Relaxed structures from a DFT study of an O vacancy near the interface of amorphous HfO2 on monolayer WSe2

They can include metastable forms and reference structures, such as a clean host or a free molecule. Learned potentials proposed many of the starting structures, and made any amorphous part.

A periodic cell (H16Hf100O207Se64W32, charge +1, net moment 1 μB), relaxed in HSE06+D3(BJ):
419
Lattice="13.1978 11.4296 0 -13.1978 11.4296 0 0 0 20.1295" pbc="T T T"
Se -4.558 6.413 1.544
Se -4.534 12.112 1.547
Se -6.216 14.968 1.533
Se -4.538 17.858 1.548
Se -2.875 3.528 1.561
Se 0.389 3.534 1.587
Se 3.651 3.516 1.602
Se -1.243 6.398 1.572
Se 2.024 6.413 1.606
Se 5.298 6.407 1.563
Se -9.557 9.288 1.631
Se -6.205 9.276 1.572
Se -2.887 9.266 1.58
Se 0.392 9.265 1.608
Se 3.644 9.303 1.631
Se 7.008 9.287 1.589
Se 10.32 9.273 1.588
Se -11.18 12.1 1.627
Se -7.887 12.133 1.601
Se -1.236 12.118 1.606
Se 2.021 12.104 1.647
Se 5.314 12.139 1.633
Se 8.661 12.112 1.567
Se 11.956 12.111 1.598
Se 3.654 14.939 1.641
Se -2.87 14.963 1.557
Se 0.394 14.963 1.608
Se 6.97 14.958 1.565
Se -1.237 17.825 1.592
Se 2.025 17.831 1.631
Se 5.279 17.818 1.591
Se 0.394 20.686 1.613
W -1.26 2.588 3.245
W -2.904 5.444 3.198
W 0.374 5.441 3.239
W 3.665 5.435 3.227
W -6.209 5.45 3.19
W -7.874 8.326 3.21
W -4.553 8.315 3.205
W -1.26 8.295 3.24
W 5.327 8.329 3.207
W 8.656 8.321 3.218
W -6.192 11.185 3.21
W -2.905 11.169 3.232
W 7.009 11.186 3.236
W 10.298 11.17 3.244
W -7.859 14.046 3.228
W -4.546 14.025 3.184
W 8.654 14.024 3.202
W -6.205 16.884 3.17
W -2.904 16.872 3.206
W 2.019 2.579 3.265
W 2.031 8.311 3.271
W -12.816 11.154 3.28
W -9.52 11.172 3.279
W 0.379 11.152 3.29
W 3.678 11.172 3.3
W -1.264 14.019 3.255
W 2.014 14.004 3.293
W 5.338 14.042 3.268
W 0.374 16.868 3.261
W 3.658 16.86 3.263
W -1.258 19.728 3.251
W 2.031 19.738 3.28
Se -4.56 6.399 4.835
Se 5.344 6.404 4.811
Se -6.171 14.997 4.826
Se -4.565 17.824 4.835
Se 5.345 17.842 4.832
Se 3.675 3.541 4.888
Se -2.92 3.559 4.87
Se 0.37 3.552 4.906
Se -1.281 6.388 4.888
Se 2.019 6.385 4.886
Se 0.371 9.235 4.926
Se 3.702 9.243 4.92
Se -9.492 9.255 4.915
Se -6.205 9.27 4.854
Se -2.918 9.256 4.882
Se 6.993 9.262 4.865
Se 10.287 9.26 4.898
Se -11.168 12.112 4.934
Se -4.554 12.14 4.866
Se -1.283 12.118 4.917
Se 5.378 12.141 4.924
Se 8.654 12.141 4.886
Se 11.928 12.124 4.915
Se -7.82 12.15 4.892
Se -2.934 14.982 4.87
Se 0.359 14.977 4.928
Se 3.667 14.966 4.923
Se 7.035 15 4.852
Se -1.287 17.819 4.902
Se 2.01 17.823 4.911
Se 0.375 20.674 4.928
Se 2.022 12.103 4.955
H -7.323 6.647 7.043
H 5.824 6.682 7.048
H 2.887 5.779 7.082
H 2.874 17.059 7.131
H -4.675 7.056 7.344
O -7.732 14.888 7.28
O 5.467 14.85 7.265
H -4.705 18.476 7.335
H -12.826 11.749 7.495
H 0.396 11.784 7.546
O 0.133 22.252 7.639
O 0.959 2.099 7.745
O 3.526 6.082 7.734
O 0.163 10.855 7.702
O 3.57 17.468 7.654
O -2.23 2.547 7.818
O 0.954 13.497 7.794
O -2.239 13.992 7.807
O -7.035 6.302 7.897
O 6.139 6.339 7.893
O -4.774 7.734 8.02
O 8.416 7.724 8.014
O -10.264 9.33 8.059
Hf 5.976 13.149 8.098
Hf -7.228 13.171 8.087
O 2.838 9.399 8.214
O -9.147 12.397 8.23
O 4.039 12.389 8.297
O -5.223 12.783 8.441
O -0.097 5.046 8.54
O 7.987 12.783 8.457
O -0.104 16.442 8.492
O 1.054 19.095 8.495
Hf -0.496 3.159 8.604
O 1.045 7.693 8.562
Hf -0.511 14.559 8.629
Hf 5.016 4.729 8.74
Hf 5.008 16.129 8.715
O -7.162 11.151 8.943
O -1.262 20.062 8.9
O -1.256 8.661 8.952
O 6.049 11.148 8.962
Hf -10.778 13.312 9.039
O -2.511 17.798 9.031
Hf 3.02 18.952 9.018
O -2.509 6.408 9.071
Hf 2.995 7.543 9.126
Hf 0.673 9.667 9.118
Hf 2.412 13.321 9.104
O 3.19 15.215 9.143
Hf 0.659 21.073 9.065
O 3.239 3.753 9.229
Hf -9.108 10.449 9.225
O -8.152 8.503 9.318
O 5.025 8.543 9.345
Hf 4.092 10.493 9.309
Hf -3.289 13.459 9.315
Hf -3.17 19.655 9.329
Hf -3.181 8.268 9.354
Hf 9.947 13.476 9.355
Hf -6.351 7.476 9.492
Hf 6.834 7.505 9.485
Hf -0.435 18.105 9.527
Hf -0.456 6.712 9.586
O -11.091 11.337 9.627
O -4.417 15.186 9.612
O 8.778 15.191 9.633
O -3.332 11.229 9.685
O -7.368 14.33 9.714
O 5.825 14.332 9.7
O 9.9 11.263 9.755
O 2.113 11.399 9.832
O -5.076 9.199 9.885
O 8.152 9.202 9.873
Hf -5.393 11.227 9.883
Hf 7.835 11.242 9.884
O -1.395 12.786 10.147
O -1.351 1.364 10.17
O 0.888 2.953 10.211
O 4.081 6.073 10.217
O 0.87 14.381 10.248
O -6.707 16.937 10.178
O 6.464 16.918 10.187
O 4.034 17.449 10.213
O -1.904 3.645 10.327
O -1.883 15.079 10.366
O 2.328 20.429 10.479
Hf -3.269 5.196 10.632
O 1.641 6.277 10.611
O 2.266 9.037 10.643
Hf -3.256 16.609 10.611
O 1.589 17.663 10.594
O -4.392 7.04 10.766
O -4.365 18.463 10.772
O -0.134 10.593 10.936
O -0.054 22.054 10.851
Hf 2.338 4.438 10.976
Hf -5.882 14.747 11.023
Hf 7.291 14.776 11.024
Hf 2.372 15.813 10.991
O -4.828 12.876 11.07
O 8.33 12.89 11.094
O -10.112 13.21 11.098
O 3.19 13.54 11.133
O -0.064 19.497 11.144
O -0.069 8.023 11.235
O -2.691 20.401 11.246
O -2.706 9.004 11.266
O -8.946 10.72 11.326
Hf 11.254 11.135 11.305
Hf -2.015 11.164 11.263
O -1.616 6.07 11.425
O 4.299 10.769 11.376
O -1.609 17.54 11.385
O -6.823 7.837 11.594
O 6.416 7.854 11.58
O -6.135 10.498 11.7
O 7.08 10.489 11.693
Hf -11.393 11.186 11.698
Hf -0.55 2.684 11.754
Hf -0.53 14.125 11.805
Hf 5.248 6.084 11.904
Hf 1.694 10.993 11.866
Hf 5.192 17.498 11.896
Hf 1.744 19.218 12.023
O -4.35 4.342 12.145
Hf -4.764 8.772 12.108
Hf 8.483 8.783 12.07
O -4.327 15.752 12.129
Hf 1.734 7.76 12.175
O 3.786 4.655 12.338
O -6.878 13.357 12.346
O 6.273 13.378 12.337
O 0.879 4.247 12.375
Hf -8.776 12.691 12.443
O 0.9 15.691 12.415
O 3.741 16.111 12.415
O 3.809 19.22 12.433
O 3.854 7.812 12.489
Hf 4.377 12.724 12.451
O -6.833 15.896 12.512
O 6.335 15.909 12.513
O 0.753 1.271 12.626
Hf -7.955 9.355 12.592
Hf 5.314 9.373 12.611
O -1.97 12.74 12.588
O 11.223 12.755 12.587
Hf -1.443 19.11 12.63
Hf -1.504 7.662 12.689
O 0.742 12.679 12.698
O -3.852 10.638 12.935
O 9.362 10.667 12.857
O 1.467 21.042 13.002
Hf 7.63 11.976 13.116
O 1.391 9.484 13.19
Hf -5.55 11.927 13.161
O -1.444 3.744 13.276
O -10.232 11.63 13.367
O 2.939 11.605 13.382
O -1.332 15.124 13.403
O -1.255 21.078 13.498
O 0.431 7.053 13.596
O -3.487 8.081 13.581
O -7.621 11.273 13.601
O 5.614 11.304 13.619
O 0.491 18.662 13.579
O -6.119 8.927 13.731
O 7.212 8.923 13.701
O -3.406 19.534 13.69
O -1.214 9.427 13.8
O -4.578 13.625 13.814
O 8.571 13.679 13.813
O -9.51 13.936 13.931
Hf -5.344 15.572 13.933
Hf 7.806 15.64 13.936
O 3.657 13.901 14.016
Hf -0.032 5.053 14.096
O 5.325 6.316 14.074
O -1.653 17.644 14.132
O 5.126 17.711 14.097
Hf -2.656 2.44 14.191
O -5.292 6.206 14.16
O -1.816 6.207 14.178
Hf -2.6 13.788 14.223
Hf 0.152 16.494 14.207
O -5.178 17.567 14.229
Hf 4.316 4.373 14.394
Hf -11.315 13.035 14.42
Hf 1.846 12.94 14.498
Hf 4.206 15.787 14.461
O 2.784 5.651 14.569
O -8.503 8.992 14.621
O 4.901 9.015 14.631
O 2.538 17.007 14.616
Hf 10.271 10.031 14.69
O 0.625 3.125 14.804
Hf -2.905 9.923 14.817
Hf 0.449 20.984 14.764
O 0.711 14.588 14.918
O 10.564 12.022 15.029
O -6.958 15.214 15.043
O -3.621 4.26 15.144
Hf -6.673 7.537 15.098
Hf 6.796 7.576 15.137
O -5.575 11.42 15.142
O 7.709 11.421 15.103
O -2.604 11.949 15.095
O 6.173 15.253 15.059
O -3.571 15.629 15.1
Hf -3.359 17.794 15.127
Hf -3.52 6.474 15.201
Hf 0.408 9.294 15.171
Hf 3.654 7.309 15.254
Hf 3.354 18.719 15.279
O -11.992 11.303 15.365
O 1.202 11.227 15.484
Hf -7.645 10.737 15.559
Hf 5.614 10.765 15.574
O 2.279 8.662 15.769
O 1.823 19.96 15.795
O -2.968 8.246 16.045
O -1.211 21.503 15.981
O -1.758 2.616 16.083
O -0.069 5.155 16.102
O -1.731 13.994 16.129
O -1.221 10.102 16.239
O -0.12 16.61 16.272
O 2.246 2.076 16.444
O -8.151 7.126 16.417
O 5.368 7.166 16.434
O 8.333 7.247 16.442
O 4.197 3.914 16.466
O -5.348 6.982 16.463
O 2.264 13.487 16.518
O -6.655 9.378 16.64
O 4.173 15.436 16.559
O 0.083 7.813 16.673
O 6.678 9.463 16.654
O -7.201 12.491 16.705
O 6.066 12.558 16.685
O 9.693 10.498 16.795
O -9.27 11.057 16.805
O 4.018 11.091 16.838
Hf 0.187 3.22 16.863
O -3.661 10.59 16.917
Hf 11.422 11.965 16.945
O -5.116 14.217 16.887
O 8.096 14.235 16.902
Hf -5.012 12.136 17.028
Hf 8.255 12.152 16.98
Hf 0.185 14.613 16.959
O -2.966 17.119 17
O 3.15 6.574 17.067
Hf -1.793 11.937 17.053
Hf -7.05 14.793 17.051
Hf 6.156 14.782 17.05
O 2.801 18.029 17.096
O -3.278 5.788 17.165
O -0.575 19.313 17.213
Hf -3.149 3.723 17.286
Hf -3.184 15.03 17.284
Hf -11.287 11.572 17.372
Hf 1.923 11.551 17.439
O 0.047 1.173 17.514
O 0.048 12.566 17.62
Hf -2.316 20.36 17.72
Hf -0.64 6.194 17.845
Hf 1.884 7.98 17.821
Hf -2.675 8.947 17.916
O -3.288 12.991 17.921
O 9.97 12.962 17.872
O -6.746 16.504 17.912
Hf 1.505 19.391 17.909
Hf 3.174 3.143 18.05
O 6.394 16.559 17.973
O -1.332 4.169 18.1
Hf 3.166 14.526 18.11
Hf -0.945 17.423 18.059
Hf 4.938 6.427 18.232
O -1.387 15.4 18.246
Hf 4.621 17.879 18.224
O 1.381 3.805 18.307
Hf -5.126 6.352 18.296
O 1.488 9.89 18.314
O 1.303 21.372 18.273
Hf -8.213 11.923 18.448
O 1.366 15.157 18.421
Hf -4.503 18.127 18.357
Hf 5.051 11.934 18.457
O 8.952 8.753 18.646
Hf -6.327 9.357 18.619
Hf 7.02 9.413 18.627
O 11.727 10.548 18.622
O -5.951 11.396 18.621
O 7.341 11.474 18.589
O -8.038 13.984 18.648
O -4.469 8.358 18.701
O 5.187 14.01 18.654
O -1.812 7.47 18.779
O -1.77 10.618 18.795
O 3.097 12.547 18.819
O -10.167 12.567 18.76
O -2.475 18.592 18.845
H -0.514 21.876 18.791
O 0.931 6.617 18.878
O -6.877 7.426 18.934
O 6.733 7.419 18.902
O -4.194 16.068 18.907
O -4.298 4.493 18.973
O 3.77 8.023 18.978
O 0.67 18.002 19.027
O 3.454 19.452 18.971
O 3.687 4.964 19.102
H 2.802 5.354 19.21
H -9.275 8.855 19.21
H 4.19 8.876 19.239
O -8.094 10.074 19.195
H -0.899 10.501 19.189
O 3.556 16.38 19.171
O 5.244 10.132 19.257
H 2.64 16.674 19.317
H -4.872 15.627 19.428
H 8.385 15.347 19.546

A periodic cell (H16Hf100O207Se64W32), relaxed in HSE06+D3(BJ):
419
Lattice="13.1978 11.4296 0 -13.1978 11.4296 0 0 0 20.1295" pbc="T T T"
Se -4.536 6.417 1.545
Se -6.213 14.96 1.548
Se 6.989 14.961 1.544
Se -4.545 17.848 1.541
Se -2.861 3.528 1.56
Se 0.401 3.532 1.596
Se 3.664 3.51 1.62
Se -1.225 6.391 1.583
Se 2.031 6.403 1.615
Se 5.294 6.394 1.579
Se -9.538 9.298 1.616
Se -6.178 9.281 1.573
Se -2.872 9.265 1.578
Se 0.404 9.253 1.606
Se 3.654 9.29 1.627
Se 7.008 9.28 1.575
Se 10.32 9.268 1.573
Se -11.167 12.102 1.629
Se -7.871 12.131 1.612
Se -4.525 12.109 1.554
Se -1.23 12.109 1.593
Se 2.03 12.097 1.627
Se 5.323 12.132 1.613
Se 8.671 12.111 1.554
Se 11.968 12.113 1.596
Se 3.665 14.94 1.61
Se -2.863 14.957 1.553
Se 0.401 14.96 1.583
Se -1.234 17.827 1.564
Se 2.035 17.836 1.6
Se 5.303 17.827 1.569
Se 0.402 20.69 1.596
W -1.251 2.585 3.248
W -6.197 5.449 3.176
W -2.891 5.441 3.202
W 3.67 5.429 3.245
W -7.858 8.328 3.199
W -4.536 8.316 3.21
W -1.249 8.292 3.243
W 5.336 8.325 3.208
W 8.659 8.316 3.206
W -6.178 11.181 3.221
W -2.891 11.166 3.234
W 7.018 11.183 3.22
W 10.305 11.166 3.232
W -7.849 14.039 3.246
W -4.534 14.022 3.19
W -1.25 14.015 3.24
W 5.348 14.043 3.241
W 8.663 14.022 3.193
W -6.198 16.879 3.18
W -2.893 16.872 3.193
W 0.383 16.869 3.233
W 3.671 16.861 3.231
W -1.25 19.724 3.232
W 2.027 2.573 3.276
W 0.384 5.436 3.254
W 2.041 8.306 3.273
W -12.806 11.15 3.275
W -9.509 11.169 3.282
W 0.391 11.15 3.276
W 3.687 11.169 3.284
W 2.027 14.005 3.266
W 2.043 19.739 3.258
Se -4.553 6.394 4.831
Se 5.353 6.405 4.822
Se -6.156 14.994 4.838
Se 7.037 14.996 4.838
Se -4.55 17.825 4.83
Se 5.351 17.838 4.812
Se 0.376 3.543 4.917
Se 3.682 3.534 4.904
Se -2.916 3.552 4.87
Se -1.274 6.387 4.897
Se 2.025 6.387 4.899
Se -9.485 9.245 4.907
Se 0.383 9.24 4.923
Se 3.713 9.248 4.915
Se -6.195 9.262 4.857
Se -2.903 9.257 4.887
Se 7.004 9.264 4.857
Se 10.296 9.254 4.882
Se -11.161 12.102 4.939
Se -7.811 12.14 4.904
Se -4.537 12.137 4.873
Se -1.264 12.12 4.909
Se 2.035 12.109 4.936
Se 5.385 12.145 4.902
Se 8.66 12.136 4.872
Se 11.933 12.114 4.91
Se -2.912 14.984 4.863
Se 0.377 14.981 4.902
Se 3.679 14.97 4.894
Se -1.271 17.817 4.882
Se 2.023 17.818 4.882
Se 0.385 20.665 4.913
H -7.359 6.623 7.044
H 2.854 5.731 7.145
H 5.828 6.682 7.062
H 2.833 17.145 7.153
H -4.719 7.021 7.319
O -7.735 14.876 7.268
O 5.439 14.866 7.267
H -4.696 18.484 7.35
H 0.379 0.343 7.543
H 0.368 11.778 7.538
O 3.548 6.103 7.698
O 0.134 10.853 7.701
O 3.538 17.517 7.691
O 0.15 22.274 7.699
O 0.949 2.071 7.775
O -2.236 2.525 7.806
O 0.952 13.536 7.763
O -2.212 13.928 7.837
O -7.05 6.285 7.894
O 6.143 6.331 7.903
O -4.806 7.71 7.986
O 8.415 7.733 8.027
Hf -7.227 13.176 8.11
Hf 5.955 13.155 8.081
O -10.381 9.405 8.199
O 2.829 9.373 8.184
O -9.165 12.408 8.286
O 4.019 12.393 8.265
O 7.961 12.774 8.432
O -0.116 5.023 8.495
O 1.043 7.666 8.548
O -5.221 12.788 8.462
O -0.098 16.482 8.487
Hf -0.514 3.141 8.612
Hf -0.505 14.612 8.616
O 1.053 19.098 8.565
Hf 5.004 4.72 8.727
Hf 4.99 16.133 8.739
O -1.266 8.622 8.899
O 6.023 11.14 8.931
O -7.162 11.169 8.941
O -1.253 20.061 8.946
O -2.523 6.379 9.021
O 3.183 3.797 9.134
Hf 2.99 7.521 9.118
Hf 0.639 9.642 9.106
Hf -10.799 13.323 9.094
Hf 2.397 13.327 9.074
O -2.51 17.819 9.057
Hf 3.02 18.969 9.097
Hf 0.674 21.078 9.107
O 3.164 15.248 9.177
Hf -3.196 8.241 9.3
O -8.162 8.575 9.28
Hf -9.108 10.497 9.285
Hf 4.067 10.481 9.272
Hf 9.914 13.455 9.329
O 5.005 8.526 9.351
Hf -3.28 13.448 9.356
Hf -3.181 19.677 9.357
Hf -6.382 7.475 9.472
Hf 6.832 7.493 9.504
Hf -0.464 6.679 9.551
O -4.422 15.17 9.638
O 8.765 15.167 9.599
Hf -0.449 18.122 9.575
O -3.337 11.208 9.726
O 9.861 11.22 9.703
O 5.8 14.311 9.697
O -7.362 14.363 9.708
O -5.093 9.186 9.835
O -11.087 11.398 9.829
O 2.098 11.404 9.787
O 8.128 9.199 9.892
Hf -5.387 11.219 9.88
Hf 7.798 11.233 9.875
O -1.404 1.333 10.184
O 0.854 2.935 10.224
O 4.069 6.032 10.22
O 0.817 14.317 10.232
O -6.711 16.941 10.196
O 6.513 16.853 10.201
O 4.192 17.602 10.164
O -1.912 3.622 10.329
O -1.489 12.757 10.313
O -1.889 15.072 10.321
Hf -3.282 5.173 10.584
O 1.637 6.239 10.608
O 2.245 9.042 10.611
Hf -3.265 16.612 10.619
O 1.694 17.632 10.616
O 2.267 20.445 10.632
O -4.404 7.023 10.709
O -4.38 18.47 10.768
O -0.154 10.576 10.911
O -0.146 21.983 10.924
Hf 2.379 4.359 11.001
Hf 7.279 14.77 11.017
Hf 2.316 15.728 11.041
O -4.827 12.871 11.101
O 8.349 12.879 11.063
O 3.159 13.543 11.118
O -10.005 13.566 11.119
Hf -5.892 14.748 11.057
O -0.084 8.015 11.186
O -2.713 8.971 11.208
O -0.05 19.416 11.216
O -8.89 10.757 11.349
O 4.273 10.769 11.336
Hf 11.169 11.136 11.29
O -2.693 20.4 11.276
O -1.635 6.063 11.38
Hf -2.053 11.087 11.361
O -1.622 17.495 11.422
O -6.801 7.842 11.558
O 6.385 7.853 11.596
O -6.115 10.489 11.691
O 7.047 10.501 11.686
Hf -0.544 2.644 11.783
Hf 1.685 10.996 11.817
Hf -0.601 14.035 11.814
Hf 5.228 6.069 11.905
Hf -11.52 10.941 11.854
Hf 5.246 17.501 11.897
O -4.366 4.341 12.104
Hf 1.71 7.736 12.118
Hf -4.735 8.734 12.059
Hf 8.446 8.79 12.102
O -4.351 15.792 12.133
Hf 1.757 19.123 12.138
O -6.93 13.324 12.29
O 6.28 13.344 12.306
O 0.892 4.212 12.389
O 3.772 4.68 12.393
Hf -8.83 12.702 12.423
Hf 4.378 12.71 12.413
O 0.834 15.611 12.396
O 3.76 16.137 12.351
O 3.807 7.805 12.46
O -6.854 15.881 12.54
O 3.85 19.232 12.482
Hf -7.895 9.364 12.605
Hf 5.259 9.378 12.596
O 0.745 12.654 12.647
O 11.23 12.704 12.626
O 6.312 15.858 12.557
O 0.739 1.212 12.656
Hf -1.496 7.63 12.656
Hf -1.472 19.084 12.677
O -1.941 12.634 12.783
O -3.823 10.653 12.884
O 9.344 10.656 12.871
Hf -5.566 11.954 13.123
Hf 7.628 11.954 13.126
O 1.351 9.495 13.158
O 1.393 20.859 13.181
O -1.4 3.687 13.331
O -10.268 11.582 13.348
O 2.932 11.603 13.338
O -1.494 15.126 13.309
O -3.444 8.029 13.496
O 0.448 7.046 13.57
O -7.598 11.286 13.619
O 5.57 11.295 13.602
O 0.448 18.424 13.564
O -6.02 8.915 13.686
O 7.123 8.973 13.71
O -1.286 9.5 13.671
O -3.468 19.568 13.659
O -1.211 20.886 13.747
O -4.654 13.695 13.784
O 8.596 13.662 13.784
Hf 7.868 15.634 13.934
O -9.527 13.889 13.986
O 3.677 13.913 13.962
Hf -5.318 15.7 13.956
Hf 0.038 5.017 14.135
O -5.186 6.2 14.115
O -1.747 6.17 14.147
O 5.227 6.313 14.067
Hf -0.062 16.436 14.101
O -5.21 17.696 14.145
O 5.287 17.743 14.061
Hf -2.633 2.366 14.223
O -1.81 17.648 14.17
Hf -2.692 13.815 14.281
Hf 4.29 4.337 14.422
Hf 1.861 12.974 14.447
Hf 4.336 15.78 14.402
Hf -11.347 12.939 14.462
O 2.7 5.572 14.609
O -8.331 8.988 14.628
O 4.782 9.008 14.623
O 2.782 17.02 14.607
Hf 10.293 9.937 14.783
Hf -2.954 10.021 14.778
O 0.615 14.513 14.815
O 0.667 3.098 14.851
Hf 0.342 9.43 15.048
O -3.593 4.225 15.149
Hf -6.516 7.533 15.089
Hf 6.604 7.575 15.079
O -5.514 11.357 15.107
O 7.626 11.463 15.118
O 10.502 11.981 15.132
O -6.946 15.305 15.072
O 6.276 15.287 15.1
Hf 0.398 20.738 15.133
Hf -3.425 6.474 15.165
O -3.588 15.68 15.185
Hf -3.452 18.029 15.231
Hf 3.484 7.28 15.251
O -3.018 12.068 15.324
Hf 3.575 18.717 15.26
O 1.223 11.251 15.437
O -12.02 11.226 15.454
Hf -7.558 10.73 15.563
Hf 5.581 10.777 15.558
O 2.024 8.567 15.767
O 2.232 20.1 15.78
O -3.023 8.343 15.934
O -1.267 10.33 16.01
O -1.717 2.591 16.103
O -1.724 14.003 16.126
O -0.081 16.57 16.101
O -0.055 5.163 16.164
O -1.289 21.506 16.178
O 7.957 7.035 16.447
O -7.942 7.099 16.422
O 5.172 7.123 16.41
O 2.274 2.054 16.476
O 4.225 3.95 16.52
O -5.21 6.847 16.451
O 2.255 13.523 16.461
O 4.241 15.385 16.512
O -6.495 9.362 16.602
O 6.591 9.419 16.628
O -7.121 12.562 16.648
O 6.035 12.568 16.703
O 0.006 19.269 16.652
O -9.168 11.072 16.816
O 3.979 11.105 16.818
Hf 0.219 3.194 16.912
O -0.338 8.015 16.857
O 9.51 10.558 16.918
Hf -4.889 12.197 16.936
O -5.075 14.27 16.882
O 8.111 14.267 16.927
Hf 0.21 14.641 16.884
Hf 11.409 11.953 17.046
Hf 8.224 12.181 16.995
O -2.979 5.796 17.084
O 2.934 6.591 17.078
Hf -7.006 14.794 17.054
Hf 6.187 14.828 17.099
O 3.024 18.01 17.084
O -3.575 10.593 17.191
Hf -1.821 11.996 17.159
O -3.145 17.297 17.163
Hf -3.119 3.688 17.255
Hf -3.12 15.163 17.294
Hf -11.253 11.557 17.404
Hf 1.915 11.598 17.407
O 0.058 1.154 17.577
O 0.064 12.619 17.608
Hf 1.649 7.999 17.83
Hf -2.376 8.889 17.796
Hf -0.733 17.621 17.826
Hf 1.776 19.433 17.829
Hf -2.618 20.361 17.77
Hf -0.838 6.09 17.915
O 9.949 13.015 17.91
O -3.242 13.117 18.012
O -6.744 16.582 17.969
Hf 3.205 3.091 18.074
Hf 3.191 14.572 18.063
O -1.308 15.595 18.125
O 6.473 16.565 18.063
O -1.312 4.065 18.175
Hf 4.7 6.466 18.218
Hf 4.782 17.906 18.243
Hf -4.998 6.435 18.332
O 1.378 9.952 18.29
O 1.402 15.227 18.333
Hf -5.069 17.838 18.294
O 1.393 21.36 18.29
O 1.412 3.735 18.372
Hf -8.108 11.921 18.425
Hf 5.03 11.95 18.449
O -5.88 11.482 18.543
O -4.311 8.371 18.612
Hf -6.089 9.432 18.555
Hf 6.957 9.405 18.59
O 7.288 11.449 18.599
O 8.791 8.39 18.653
O -1.436 10.523 18.704
O 11.505 10.581 18.709
O -7.976 14.001 18.652
O 5.195 14.018 18.677
O -10.08 12.542 18.783
O 3.078 12.589 18.783
O -1.817 18.951 18.792
O -4.179 4.568 18.938
O 0.786 6.604 18.882
O -1.95 7.372 18.931
O -6.696 7.492 18.923
O 6.405 7.465 18.927
O 3.564 8.058 18.948
H -0.489 10.401 18.885
O 0.842 18.06 18.873
O -4.246 15.989 18.958
O 3.675 19.508 18.962
H -0.791 21.848 19.016
O 3.616 4.948 19.134
O 3.633 16.403 19.139
H 2.697 5.254 19.238
H -9.013 8.908 19.168
H 4.041 8.89 19.184
O -7.911 10.087 19.173
O 5.181 10.105 19.197
H 2.723 16.738 19.228
H -4.769 15.406 19.517
H 8.48 15.432 19.499
